Relaxed structures: NiRh on amorphous HfO2

The learned potential PET-MAD made the oxide and the electrode by melting and quenching. DFT then relaxed the atoms toward forces of 0.1 eV/Å.

A periodic stack of oxide and electrode (Hf42Ni50O84Rh49), relaxed in r2SCAN:
225
Lattice="10.5 0 0 0 10.5 0 0 0 26.4039" pbc="T T T"
Hf 1.317 1.25 0.177
Hf 10.381 8.585 0.442
Hf 7.843 1.197 0.563
O 9.805 2.078 0.562
O 7.932 5.079 0.615
O 5.798 1.983 0.763
O 1.302 9.899 1.096
O 8.983 10.026 1.134
O 0.195 4.523 1.202
O 9.005 7.409 1.369
O 6.439 10.159 1.544
O 2.678 5.28 1.655
O 6.636 7.178 1.721
O 1.044 7.463 1.718
O 3.919 9.216 1.711
O 5.717 4.463 1.904
O 1.346 2.005 2.082
O 7.868 2.63 2.131
Hf 7.9 8.783 2.355
Hf 9.923 2.945 2.51
Hf 7.33 5.468 2.605
Hf 1.131 5.612 2.744
Hf 2.203 8.821 2.72
O 4.021 1.194 2.808
Hf 5.667 2.611 2.763
Hf 5.137 10.055 3.192
O 9.262 4.813 3.343
O 1.532 10.404 3.741
Hf 2.362 2.095 3.792
O 1.173 3.777 3.765
O 9.204 9.17 3.909
O 6.379 1.125 3.985
O 9.392 1.663 4.021
O 4.087 3.309 3.953
O 6.588 8.926 3.985
O 1.645 7.188 4.154
O 7.602 6.609 4.302
O 3.818 8.937 4.27
O 6.769 3.862 4.374
Hf 10.426 0.105 4.912
Hf 7.682 2.008 5.303
O 4.741 5.973 5.31
Hf 8.825 5.309 5.351
O 1.167 1.708 5.508
Hf 7.884 8.604 5.508
Hf 4.847 4.056 5.635
O 0.385 5.308 5.735
Hf 4.433 7.804 5.789
O 9.327 7.229 5.947
O 8.362 0.126 5.971
O 9.115 3.352 6.075
Hf 0.973 7.292 6.142
O 2.925 3.607 6.229
O 0.373 9.233 6.282
O 5.97 2.359 6.403
Hf 0.884 3.487 6.494
O 6.107 8.531 6.54
O 2.805 7.815 6.847
Ni 8.809 6.896 7.747
Ni 5.832 1.077 7.883
Rh 8.238 4.49 7.915
Ni 8.194 0.128 7.964
Ni 3.589 3.24 8.008
Ni 6.028 3.466 8.03
Ni 10.324 9.072 8.176
Ni 10.147 1.488 8.404
Ni 6.211 9.131 8.379
Ni 2.049 4.822 8.718
Ni 2.447 8.394 8.703
Rh 0.479 6.555 8.804
Ni 6.674 6.563 8.811
Rh 4.531 5.317 9.039
Ni 1.758 2.426 9.217
Rh 10.345 3.889 9.273
Ni 8.236 8.376 9.4
Rh 4.228 10.341 9.408
Rh 1.33 0.035 9.473
Ni 8.17 2.372 9.455
Ni 6.865 0.473 9.905
Rh 4.862 2.252 9.928
Rh 4.73 7.781 9.923
Rh 8.793 5.988 10.07
Ni 9.308 10.234 10.094
Rh 6.707 4.392 10.167
Rh 2.556 6.536 10.479
Ni 0.524 8.279 10.49
Ni 3.142 3.945 10.575
Ni 10.278 1.742 10.745
Ni 2.742 9.284 11.001
Rh 6.615 9.064 11.223
Rh 2.6 1.456 11.323
Ni 6.836 6.68 11.296
Ni 6.793 2.3 11.47
Ni 1.052 3.541 11.58
Rh 8.913 3.716 11.627
Ni 4.711 5.671 11.619
Ni 0.289 5.983 11.6
Rh 8.972 8.149 11.94
Rh 0.406 10.164 12.143
Rh 5.016 0.467 12.154
Rh 8.286 0.478 12.267
Rh 4.46 3.051 12.422
Rh 4.491 8.378 12.543
Rh 2.557 5.14 12.732
Rh 1.927 7.796 12.722
Rh 6.557 4.437 12.858
Ni 8.593 5.862 12.889
Rh 10.247 2.042 13.222
Rh 2.662 10.39 13.409
Ni 6.12 6.828 13.525
Ni 0.093 4.514 13.583
Rh 2.197 2.646 13.846
Rh 6.716 9.399 13.831
Rh 6.619 1.93 13.86
Rh 0.039 6.952 14.001
Ni 9.31 9.41 14.021
Ni 8.523 3.625 14.24
Ni 4.333 1.568 14.529
Ni 4.434 4.343 14.482
Rh 3.738 6.799 14.493
Ni 8.136 7.442 14.662
Ni 0.518 0.269 14.775
Ni 4.402 9.536 14.838
Rh 8.654 1.179 15.17
Rh 1.871 5.024 15.192
Ni 1.996 8.664 15.156
Rh 6.845 5.288 15.325
Rh 0.318 2.788 15.829
Ni 6.13 0.353 15.856
Ni 9.853 5.449 15.935
Rh 5.8 7.713 15.932
Rh 2.592 0.548 16.027
Rh 10.18 8.225 16.121
Rh 5.827 2.937 16.209
Ni 8.033 9.464 16.183
Rh 3.146 3.107 16.442
Ni 4.465 5.282 16.647
Rh 8.276 3.49 16.665
Rh 2.502 6.868 16.801
Rh 10.203 0.522 17.158
Rh 7.987 7.055 17.16
Rh 3.933 9.121 17.215
Rh 4.671 1.058 17.642
Rh 7.732 1.024 17.733
Rh 1.147 4.446 17.713
Rh 1.412 9.317 17.717
Ni 6.51 4.984 17.762
Ni 1.701 1.859 18.04
Rh 6.385 9.227 18.049
Ni 0.35 6.879 18.105
Ni 9.904 2.699 18.322
Ni 9.138 5.137 18.287
Ni 4.857 7.012 18.271
Ni 9.163 9.004 18.299
Ni 4.785 3.434 18.456
Ni 3.197 5.195 18.827
Ni 2.563 7.578 19.012
O 7.408 5.091 19.439
O 10.118 6.108 19.839
O 2.492 1.748 19.863
O 7.514 1.213 20.024
Hf 7.281 7.119 19.959
O 8.917 8.372 20.129
Hf 7.553 3.258 20.223
O 9.552 3.277 20.183
O 5.272 6.894 20.18
Hf 1.988 10.348 20.218
O 5.298 2.775 20.264
Hf 0.654 4.455 20.455
O 6.491 9.264 20.492
O 4.002 10.072 20.621
O 2.278 8.246 20.736
O 0.111 9.932 20.72
O 2.872 4.858 20.813
Hf 5.645 0.701 20.899
Hf 0.272 7.772 20.88
Hf 3.378 2.897 21.244
Hf 8.56 10.177 21.166
Hf 4.379 8.238 21.349
O 7.765 6.332 21.735
O 1.242 2.969 21.801
O 7.489 3.581 22.165
O 0.787 5.888 22.157
O 9.357 1.174 22.389
O 4.419 1.583 22.379
O 1.909 0.246 22.487
O 6.921 0.594 22.494
O 8.419 8.988 22.698
O 4.875 5.988 22.796
O 0.404 8.281 22.833
Hf 2.788 5.587 22.856
O 3.079 7.699 22.975
O 5.266 8.905 23.001
Hf 0.528 1.704 23.192
O 3.22 3.65 23.246
Hf 6.846 5.424 23.163
Hf 7.815 2.124 23.727
Hf 1.867 9.245 23.923
O 6.808 7.293 24.048
Hf 7.013 9.463 23.977
O 9.661 2.959 24.075
Hf 10.079 6.892 24.081
O 5.989 3.348 24.178
Hf 4.301 2.217 24.381
O 8.488 5.472 24.524
Hf 4.688 7.401 24.49
O 0.741 0.309 24.82
O 5.505 0.599 24.766
O 3.095 6.004 24.855
O 8.048 0.477 25.009
O 0.496 5.438 25.114
O 0.921 7.981 25.227
O 3.497 8.981 25.209
O 8.918 8.074 25.299
O 1.317 3.04 25.557
O 5.725 5.828 25.603
O 7.782 2.925 25.717
Hf 9.641 4.024 25.818
O 6.002 8.641 25.79
O 3.235 1.09 25.903
O 4.026 3.651 25.937
Hf 7.413 6.926 26.14
Hf 2.312 4.717 26.184
Hf 6.055 3.961 26.321
Hf 4.683 10.166 26.379

A periodic stack of oxide and electrode (Hf42Ni50O84Rh49), relaxed in r2SCAN:
225
Lattice="10.5 0 0 0 10.5 0 0 0 25.7582" pbc="T T T"
O 9.487 0.181 0.11
Hf 2.739 1.962 0.094
O 3.622 3.862 0.138
O 1.305 6.001 0.09
O 6.096 4.809 0.306
O 8.325 3.261 0.499
Hf 6.384 2.743 0.729
O 4.106 8.598 0.825
Hf 5.19 10.304 0.873
O 9.569 5.41 1.108
O 1.589 8.413 1.124
Hf 5.562 6.978 1.23
O 6.733 8.881 1.279
O 4.502 1.821 1.399
O 3.701 6.117 1.355
O 9.583 8.079 1.547
O 2.199 0.432 1.604
Hf 10.185 3.518 1.609
Hf 0.14 9.948 1.608
O 1.903 3.081 1.85
Hf 0.508 6.707 1.854
Hf 3.675 4.264 2.224
O 6.828 1.446 2.313
O 10.303 1.564 2.312
O 7.212 6.246 2.277
O 5.705 3.78 2.644
O 8.845 10.031 2.668
O 4.841 10.186 2.823
Hf 3.03 9.066 2.909
Hf 7.937 8.182 2.995
O 0.475 4.909 3.086
O 4.912 7.645 3.131
Hf 1.779 1.59 3.362
O 8.728 3.444 3.357
O 1.748 7.379 3.38
Hf 8.474 1.314 3.521
O 1 9.922 3.526
Hf 5.161 1.522 3.616
O 3.528 2.856 3.806
Hf 7.125 4.796 3.902
O 3.365 5.296 3.921
O 3.21 0.486 4.251
O 9.363 7.655 4.324
O 6.936 9.202 4.365
O 6.794 1.37 4.82
O 0.573 2.324 4.768
O 6.892 6.622 4.76
Hf 10.468 4.168 4.914
O 3.313 8.619 5.004
O 9.171 0.341 5.142
Hf 5.329 8.018 5.123
Hf 2.386 6.742 5.169
O 5.864 4.035 5.295
Hf 0.034 9.207 5.269
O 8.693 5.045 5.392
Hf 3.881 4.126 5.571
O 1.692 4.809 5.799
O 4.253 6.343 6.004
O 5.211 10.064 6.136
Hf 7.372 10.265 6.126
O 3.804 2.166 6.156
O 0.798 7.473 6.164
Hf 3.318 0.226 6.329
Hf 8.343 6.975 6.253
O 1.375 10.259 6.295
O 9.022 8.891 6.637
O 6.708 8.163 6.694
Ni 10.148 2.073 7.108
Ni 6.364 3.69 7.261
Ni 8.724 4.249 7.278
Ni 0.643 4.5 7.531
Ni 4.214 2.685 7.936
Ni 5.494 0.299 8.005
Ni 9.339 10.165 8.033
Rh 7.879 1.799 8.113
Rh 4.034 6.823 8.108
Ni 1.363 6.92 8.064
Ni 1.255 10.354 8.214
Ni 2.768 4.726 8.454
Rh 7.158 5.969 8.473
Ni 6.165 8.379 8.484
Rh 1.629 2.455 8.649
Ni 5.093 4.77 9.062
Rh 9.737 5.97 9.076
Rh 3.371 0.694 9.315
Rh 9.751 3.305 9.285
Rh 2.776 8.701 9.361
Rh 10.415 8.494 9.474
Rh 7.381 10.221 9.509
Ni 7.292 3.855 9.574
Rh 5.811 1.899 9.816
Rh 10.263 0.817 9.901
Rh 3.589 3.235 10.233
Ni 2.7 6.355 10.192
Ni 5.451 7.046 10.226
Rh 8.027 7.66 10.244
Ni 5.082 9.602 10.302
Rh 1.153 4.42 10.665
Ni 8.116 1.911 10.836
Ni 1.801 1.796 11.083
Ni 8.832 9.81 11.302
Rh 8.873 4.45 11.402
Rh 4.529 5.151 11.542
Rh 1.232 8.284 11.54
Ni 2.975 10.26 11.601
Ni 10.32 6.335 11.707
Ni 6.596 0.266 11.825
Ni 10.215 2.452 11.845
Rh 3.818 8.009 11.823
Ni 6.509 3.474 11.904
Rh 4.56 1.703 12.049
Rh 6.982 6.028 12.007
Ni 6.3 8.408 12.203
Rh 0.443 0.077 12.349
Ni 2.673 3.595 12.557
Rh 2.226 6.11 12.652
Rh 8.853 7.988 12.788
Ni 8.638 0.888 13.008
Rh 0.444 4.266 13.375
Rh 2.442 1.332 13.512
Ni 8.455 3.205 13.519
Rh 4.741 10.024 13.535
Rh 4.855 6.594 13.64
Ni 6.471 1.701 13.711
Rh 4.789 3.586 13.823
Rh 2.2 9.184 13.802
Ni 9.065 5.673 13.943
Ni 0.459 7.318 13.947
Ni 7.25 9.733 14.005
Ni 10.495 1.883 14.119
Ni 6.81 4.786 14.13
Ni 3.035 4.927 14.648
Rh 7.198 7.196 14.575
Rh 9.767 9.638 14.598
Ni 3.986 1.739 15.324
Rh 1.699 3.083 15.448
Rh 2.928 7.22 15.37
Rh 8.483 1.439 15.517
Ni 9.625 3.818 15.53
Ni 0.942 5.568 15.614
Ni 5.344 8.413 15.556
Rh 1.264 0.494 15.704
Rh 5.963 0.424 15.799
Rh 6.374 3.071 15.898
Rh 5.131 5.754 16.015
Rh 9.441 7.216 15.977
Ni 1 8.556 15.984
Rh 3.503 9.871 16.147
Ni 7.779 5.289 16.261
Rh 7.748 9.175 16.443
Rh 3.889 3.704 16.841
Ni 10.487 2.143 17.056
Rh 9.932 10.195 17.274
Ni 9.935 5.204 17.434
Ni 2.646 1.551 17.458
Ni 8.356 3.251 17.547
Rh 6.547 7.186 17.515
Ni 3.998 7.704 17.503
Ni 5.092 1.714 17.683
Rh 1.516 6.874 17.698
Ni 5.531 9.639 17.846
Rh 7.528 0.873 17.871
Rh 1.582 4.016 17.863
Ni 6.039 4.531 17.931
Ni 1.831 9.455 17.951
Rh 3.803 5.578 18.617
O 10.114 6.387 19.014
O 2.369 0.453 19.118
O 7.342 3.779 19.138
O 7.357 7.519 19.433
Hf 8.172 5.693 19.455
Hf 0.842 1.783 19.598
O 5.133 9.444 19.716
O 1.542 3.652 20.008
O 9.506 1.653 20.158
O 4.229 2.414 20.345
Hf 3.935 0.354 20.438
Hf 0.855 5.615 20.437
Hf 5.748 3.797 20.513
O 2.865 6.104 20.602
Hf 6.738 8.78 20.812
O 9.428 5.006 20.992
O 8.651 9.639 20.972
O 6.922 5.34 21.118
O 2.805 9.352 21.399
O 1.872 1.464 21.483
Hf 8.331 1.09 21.631
O 6.396 0.207 21.675
O 7.059 2.751 21.72
Hf 2.763 3.259 21.784
O 0.75 7.333 21.759
O 5.07 7.725 22.011
Hf 2.989 7.445 22.068
O 4.548 4.239 22.234
O 1.192 4.532 22.262
O 7.836 7.683 22.284
Hf 8.284 4.325 22.442
Hf 9.757 8.578 22.379
O 4.087 0.865 22.504
O 0.172 10.403 22.78
O 9.359 2.571 22.864
Hf 2.347 10.483 23.129
Hf 6.321 7.253 23.526
O 8.168 0.413 23.631
Hf 5.808 0.774 23.649
O 6.839 5.199 23.705
O 2.628 3.121 23.84
O 2.78 5.959 23.758
O 2.562 8.593 23.876
O 9.482 5.061 24.038
Hf 1.091 4.657 24.228
O 6.187 9.23 24.208
Hf 10.034 1.286 24.273
Hf 4.688 4.523 24.29
O 9.444 8.453 24.284
O 5.716 2.723 24.441
O 1.448 0.797 24.75
O 4.826 6.686 24.86
O 4.038 0.505 24.964
Hf 7.988 9.347 25.304
O 0.431 3.042 25.422
O 7.403 7.209 25.366
Hf 2.848 7.314 25.454
O 6.685 0.746 25.64
Hf 8.076 5.32 25.562

A periodic stack of oxide and electrode (Hf42Ni50O84Rh49), relaxed in r2SCAN:
225
Lattice="10.5 0 0 0 10.5 0 0 0 26.0468" pbc="T T T"
O 5.025 9.204 0.043
O 5.751 3.571 0.115
O 0.927 8.899 0.134
O 7.128 5.554 0.364
Hf 1.328 0.364 0.47
O 9.612 7.149 0.515
O 7.619 8.941 0.505
O 9.624 0.285 0.643
Hf 4.995 5.519 0.555
O 3.382 7.166 0.584
Hf 8.041 3.748 0.938
Hf 1.256 7.058 0.95
Hf 4.089 2.585 1.028
O 5.731 1.134 1.138
Hf 7.787 7.18 1.348
O 2.142 2.959 1.585
O 1.007 5.197 1.716
O 2.624 9.624 1.786
Hf 4.332 8.646 1.92
O 9.866 3.059 1.98
O 5.743 7.047 2.049
O 4.453 4.456 2.155
O 0.942 0.704 2.463
O 7.685 2.375 2.505
Hf 9.423 0.976 2.626
O 7.624 4.996 2.735
O 0.722 7.69 2.831
O 4.267 2.043 2.974
O 7.76 10.371 3.016
Hf 0.928 3.715 3.138
Hf 6.143 1.22 3.177
O 5.076 9.947 3.193
O 8.328 7.515 3.286
Hf 1.482 9.505 3.548
O 3.439 8.094 3.833
Hf 3.989 3.821 4.024
O 10.023 9.829 4.021
O 2.339 5.129 4.122
Hf 6.561 6.377 4.128
O 10.028 4.846 4.246
Hf 8.21 3.722 4.28
Hf 10.097 6.841 4.337
O 9.638 2.113 4.449
O 2.192 2.669 4.389
O 6.131 2.977 4.456
O 4.792 5.661 4.687
Hf 8.065 9.317 4.778
O 6.274 8.21 4.963
O 2.601 10.412 4.968
O 6.43 0.385 5.173
Hf 4.646 9.551 5.172
Hf 3.038 6.661 5.261
O 7.542 5.285 5.353
O 1.206 7.564 5.361
O 8.969 7.672 5.72
Hf 2.619 1.658 6.04
O 4.135 3.117 6.014
O 7.944 2.762 6.255
Hf 5.943 2.105 6.387
O 8.756 10.249 6.396
O 4.413 0.653 6.502
Hf 9.521 1.523 6.475
O 3.851 8.22 6.474
O 0.882 2.095 6.806
Ni 1.125 7.363 7.314
Ni 4.218 4.48 7.389
Ni 9.227 7.164 7.547
Ni 4.238 6.96 7.882
Rh 6.735 6.402 8.084
Ni 2.834 8.994 8.1
Ni 8.137 2.991 8.198
Ni 4.504 0.715 8.422
Rh 2.061 5.364 8.382
Ni 5.933 8.881 8.424
Rh 8.321 9.381 8.372
Ni 0.546 2.971 8.554
Rh 0.452 9.495 8.584
Rh 5.707 3.044 8.934
Rh 9.351 4.983 8.886
Ni 6.91 0.915 9.129
Rh 9.422 1.059 9.275
Rh 3.059 3.089 9.269
Rh 2.178 0.678 9.595
Rh 4.705 5.311 9.57
Rh 0.302 7.066 9.638
Ni 8.252 7.327 9.777
Ni 2.853 7.091 9.921
Rh 4.182 9.36 10.108
Ni 7.079 5.227 10.312
Ni 5.74 7.402 10.256
Ni 0.874 4.439 10.452
Rh 7.91 2.906 10.589
Rh 7.072 9.52 10.644
Rh 4.717 1.301 10.747
Ni 1.604 8.986 10.672
Ni 9.565 9.15 10.712
Ni 0.5 2.113 10.831
Rh 3.13 4.974 11.426
Rh 9.391 5.587 11.395
Ni 5.586 3.495 11.522
Rh 9.084 0.945 11.919
Rh 2.693 2.494 11.875
Rh 1.349 6.775 12.03
Ni 7.419 7.129 12.005
Rh 3.825 7.858 12.136
Ni 6.724 1.316 12.157
Ni 5.347 5.886 12.159
Rh 2.824 10.395 12.316
Ni 9.58 3.36 12.354
Ni 5.318 9.893 12.353
Rh 0.312 9.703 12.776
Rh 7.395 4.688 12.887
Ni 9.678 7.473 12.864
Rh 8.009 9.297 13.052
Rh 1.212 4.334 13.166
Ni 0.647 1.74 13.258
Ni 4.497 1.503 13.382
Ni 4.321 3.94 13.428
Ni 3.151 6.012 13.661
Ni 5.824 8.005 13.663
Ni 2.119 8.274 13.894
Ni 6.494 2.782 14.03
Ni 9.573 5.191 13.978
Ni 4.14 9.524 14.413
Rh 6.413 0.253 14.487
Rh 7.868 6.94 14.534
Rh 9.23 0.512 14.574
Rh 2.572 2.676 14.602
Ni 9.043 2.903 14.61
Rh 5.513 5.734 14.69
Rh 1.858 0.02 14.802
Ni 1.045 6.38 14.774
Rh 10.233 8.512 15.059
Ni 3.739 7.406 15.471
Ni 7.996 9.22 15.741
Ni 0.552 1.779 15.847
Rh 7.58 4.5 15.778
Rh 4.162 0.986 15.896
Rh 4.996 3.41 15.908
Rh 0.528 4.176 15.898
Rh 2.996 5.073 15.947
Ni 7.014 1.945 16.202
Ni 9.483 6.084 16.178
Rh 6.047 7.838 16.241
Ni 1.687 8.384 16.474
Ni 6.137 10.301 16.943
Ni 2.778 2.745 17.026
Rh 9.763 0.007 17.069
Rh 9.168 2.692 17.118
Rh 3.911 9.236 17.129
Ni 1.126 6.137 17.258
Rh 1.883 0.386 17.369
Rh 5.276 5.566 17.351
Rh 9.931 7.925 17.63
Ni 7.609 6.335 17.795
Ni 3.256 6.964 17.761
Ni 5.203 1.9 17.937
Rh 7.061 3.726 18.208
Rh 7.654 8.875 18.165
Ni 0.81 2.75 18.252
Rh 7.672 1.019 18.4
Rh 9.79 4.981 18.434
Ni 5.475 7.817 18.608
O 1.443 10.476 19.331
O 4.163 4.473 19.444
Hf 2.293 4.809 19.501
O 2.481 6.829 19.504
O 4.405 1.542 19.608
O 9.7 8.31 19.693
Hf 1.321 8.466 19.732
O 1.6 2.817 20.068
Hf 5.69 5.457 20.218
O 8.215 1.19 20.413
O 6.653 3.526 20.354
Hf 2.674 1.044 20.479
O 5.273 7.494 20.485
O 9.834 4.339 20.56
Hf 6.154 1.474 20.757
Hf 8.618 9.68 20.841
Hf 9.48 6.509 20.93
O 2.705 9.329 21.148
O 6.479 9.965 21.079
O 7.524 5.691 21.275
O 0.743 7.43 21.437
O 2.286 4.868 21.569
Hf 4.762 9.083 21.553
O 10.399 9.934 21.704
Hf 8.186 3.764 21.798
O 8.187 7.925 21.845
O 4.383 0.694 21.904
Hf 0.863 3.458 22.044
O 5.007 5.489 22.156
O 1.992 1.695 22.342
O 6.958 2.219 22.511
O 9.787 5.319 22.702
O 9.644 2.592 22.832
Hf 1.164 8.914 22.9
Hf 6.727 6.649 23.032
O 5.448 8.335 23.247
Hf 3.333 5.135 23.391
O 4.307 3.189 23.548
O 2.704 7.106 23.492
O 7.314 4.592 23.569
Hf 3.49 1.258 23.722
O 1.642 3.932 23.841
O 10.353 7.861 23.949
O 3 9.698 23.851
Hf 6.193 2.993 24.198
O 0.33 10.406 24.344
O 5.447 1.007 24.402
O 8.196 10.357 24.396
Hf 9.512 1.483 24.507
O 7.963 7.178 24.484
Hf 9.618 5.975 24.559
O 5.018 6.231 24.627
Hf 3.977 8.07 24.684
O 1.037 5.96 25.318
Hf 9.445 9.01 25.365
O 7.783 2.183 25.499
O 0.569 2.114 25.585
Hf 6.58 0.067 25.743
O 9.535 4.292 25.705
O 3.077 1.293 25.758
O 3.343 4.422 25.77
Hf 1.281 3.991 25.997

A periodic stack of oxide and electrode (Hf42Ni50O84Rh49), relaxed in r2SCAN:
225
Lattice="10.5 0 0 0 10.5 0 0 0 26.0978" pbc="T T T"
Hf 8.122 4.689 0.113
Hf 8.514 9.653 0.166
Hf 0.598 2.092 0.343
Hf 5.498 7.064 0.316
O 4.588 3.166 0.755
O 1.447 5.93 0.83
O 6.866 8.669 0.807
O 9.864 8.167 0.882
O 2.1 8.443 0.901
O 1.803 0.627 0.953
O 4.381 0.318 1.13
O 6.999 0.827 1.168
O 3.992 5.733 1.19
O 2.027 3.517 1.327
O 6.831 5.851 1.265
O 7.498 3.411 1.727
O 9.325 5.156 1.741
O 4.644 8.04 1.881
O 10.2 2.604 2.028
O 9.039 10.234 2.11
Hf 2.815 7.113 2.238
Hf 5.807 9.801 2.337
Hf 0.646 4.641 2.382
Hf 4.034 3.965 2.473
Hf 8.287 1.744 2.646
Hf 2.555 0.612 2.835
Hf 9.988 8.472 2.853
Hf 7.602 5.157 3.102
O 0.794 6.826 3.149
O 2.6 5.209 3.202
O 8.558 7.032 3.43
O 1.093 9.636 3.412
O 4.01 10.034 3.534
O 6.704 0.83 3.609
O 5.49 4.794 3.595
O 3.445 2.461 3.659
O 8.364 3.506 4.143
O 1.326 1.437 4.16
O 6.186 8.907 4.177
O 3.097 7.499 4.279
O 0.714 4.302 4.516
O 9.102 1.082 4.661
O 9.301 9.156 4.752
Hf 1.69 6.156 4.962
O 7.241 5.759 5.166
Hf 2.112 2.922 5.301
Hf 4.255 9.008 5.289
Hf 7.316 10.324 5.284
Hf 0.446 10.452 5.267
Hf 8.497 7.295 5.468
Hf 5.267 5.391 5.566
O 3.19 4.851 5.707
O 10.447 6.818 5.693
O 2.353 9.788 5.805
Hf 8.972 2.702 5.854
O 5.328 0.114 6.079
O 0.406 2.009 6.245
O 4.918 7.264 6.171
O 7.362 1.624 6.445
O 7.396 8.63 6.46
O 5.804 3.801 6.598
O 3.338 2.236 6.715
Hf 5.284 1.881 7.094
Ni 0.121 7.312 7.499
Ni 2.001 9.17 7.531
Ni 2.906 5.326 7.622
Ni 4.332 7.322 7.952
Ni 8.345 8.364 8.027
Ni 0.149 1.915 8.133
Ni 6.725 4.624 8.113
Rh 10.234 9.884 8.135
Ni 2.502 3.053 8.341
Rh 0.579 4.815 8.324
Rh 8.073 0.901 8.417
Ni 8.948 3.539 8.731
Rh 8.718 6.007 8.728
Ni 2.074 7.21 8.869
Rh 3.828 9.38 9.166
Ni 5.38 0.738 9.335
Ni 4.835 5.41 9.288
Rh 6.439 7.357 9.408
Ni 6.83 2.763 9.536
Ni 10.223 7.786 9.697
Rh 2.751 1.137 9.916
Rh 4.478 3.103 9.942
Ni 1.394 9.537 9.921
Ni 8.297 9.336 10.074
Ni 9.864 0.814 10.174
Rh 0.741 2.921 10.244
Rh 2.51 4.997 10.165
Ni 4.038 7.284 10.472
Rh 7.015 5.035 10.593
Rh 10.4 5.398 10.784
Ni 5.682 9.283 10.831
Rh 7.266 0.842 10.921
Ni 8.763 2.972 11.1
Ni 8.435 7.129 11.124
Rh 1.666 7.43 11.271
Ni 3.224 9.464 11.615
Rh 4.726 1.086 11.693
Ni 10.159 9.198 11.667
Ni 1.192 0.701 11.825
Ni 4.536 4.912 11.813
Ni 6.301 3.077 11.934
Rh 2.757 2.918 12.015
Rh 5.982 7.043 12.069
Rh 7.626 9.163 12.467
Rh 9.261 0.821 12.601
Rh 8.668 5.119 12.678
Ni 1.839 5.279 12.678
Rh 0.205 3.216 12.77
Ni 3.55 7.271 12.887
Rh 10.293 7.076 13
Ni 5.123 9.331 13.233
Ni 1.462 9.067 13.293
Rh 6.646 0.916 13.466
Rh 3.082 0.594 13.57
Rh 8.201 2.912 13.608
Ni 4.662 2.724 13.693
Ni 6.264 4.909 13.655
Rh 7.805 7.111 14.013
Rh 3.787 5.046 14.25
Ni 9.511 9.232 14.171
Rh 0.615 0.748 14.358
Ni 2.149 2.866 14.483
Ni 0.129 5.087 14.47
Rh 1.769 6.936 14.702
Rh 5.335 7.22 14.676
Ni 7.045 9.373 15.021
Ni 8.591 0.874 15.123
Rh 3.342 8.898 15.053
Rh 4.984 0.428 15.328
Rh 10.195 2.926 15.396
Rh 8.157 4.81 15.443
Rh 6.53 2.652 15.465
Rh 9.801 7.169 15.691
Ni 0.868 9.126 15.889
Rh 1.999 4.81 16.144
Rh 2.475 0.654 16.229
Rh 4.042 2.8 16.166
Rh 5.651 5.037 16.244
Rh 3.639 6.688 16.649
Rh 7.282 7.17 16.579
Ni 8.935 9.313 16.649
Rh 10.367 0.808 16.906
Rh 7.04 0.568 17.038
Rh 5.388 8.872 16.954
Ni 1.628 2.697 17.077
Rh 10.086 4.922 17.125
Ni 8.462 2.671 17.152
Ni 1.206 7.036 17.419
Rh 2.904 9.06 17.572
Ni 4.66 0.837 17.74
Ni 6.123 2.986 17.887
Ni 3.95 4.43 17.975
Rh 7.584 4.995 18.107
Ni 9.14 7.199 18.171
Ni 5.475 6.481 18.295
Ni 7.404 8.977 18.425
Ni 10.349 2.741 18.6
Rh 1.534 4.748 18.689
Ni 8.665 0.675 18.81
Hf 0.673 9.914 18.976
O 0.232 7.905 19.082
O 1.083 1.562 19.647
O 4.874 0.715 19.725
O 3.603 3.475 19.72
Hf 4.657 9.121 19.653
O 2.654 9.786 19.669
O 6.776 3.631 19.934
O 8.73 5.848 19.962
Hf 3.025 1.532 20.184
O 4.959 7.078 20.173
O 6.689 9.043 20.275
O 9.775 3.277 20.355
Hf 3.724 5.392 20.443
O 7.84 1.19 20.469
Hf 7.12 7.035 20.469
O 9.888 10.332 20.465
O 1.795 5.752 20.617
Hf 0.078 6.783 20.8
Hf 6.061 1.997 20.992
Hf 8.256 4.179 21.295
Hf 10.466 1.758 21.499
O 8.787 7.907 21.503
Hf 8.129 9.95 21.611
O 4.099 2.013 21.848
O 0.981 8.18 21.809
O 1.866 0.732 21.858
O 4.464 5.089 22.15
O 7.091 5.819 22.111
O 6.415 0.444 22.285
O 4.064 9.258 22.267
O 9.809 5.633 22.429
O 1.315 3.094 22.469
O 6.751 3.207 22.505
Hf 2.139 9.386 22.748
O 9.267 3.105 22.829
O 9.289 0.599 22.858
O 7.016 8.478 23.146
Hf 2.861 2.058 23.475
Hf 8.458 7.007 23.54
Hf 5.691 4.692 23.621
Hf 5.561 9.721 23.653
Hf 0.263 4.352 23.839
O 2.032 0.383 24.333
Hf 8.432 1.837 24.288
O 4.126 3.477 24.264
O 1.711 5.643 24.397
O 1.913 8.439 24.513
O 4.46 0.822 24.596
O 9.332 8.45 24.609
O 7.133 5.905 24.726
O 7.112 0.311 24.822
O 4.594 5.867 24.939
O 1.684 3.079 24.97
O 9.659 5.869 25.017
O 6.952 3.146 25.148
O 4.675 8.697 25.222
O 9.627 3.347 25.342
Hf 3.033 4.695 25.645
Hf 0.642 7.303 25.615
O 9.594 0.864 25.676
Hf 3.017 9.826 25.821
Hf 5.63 1.686 26.044
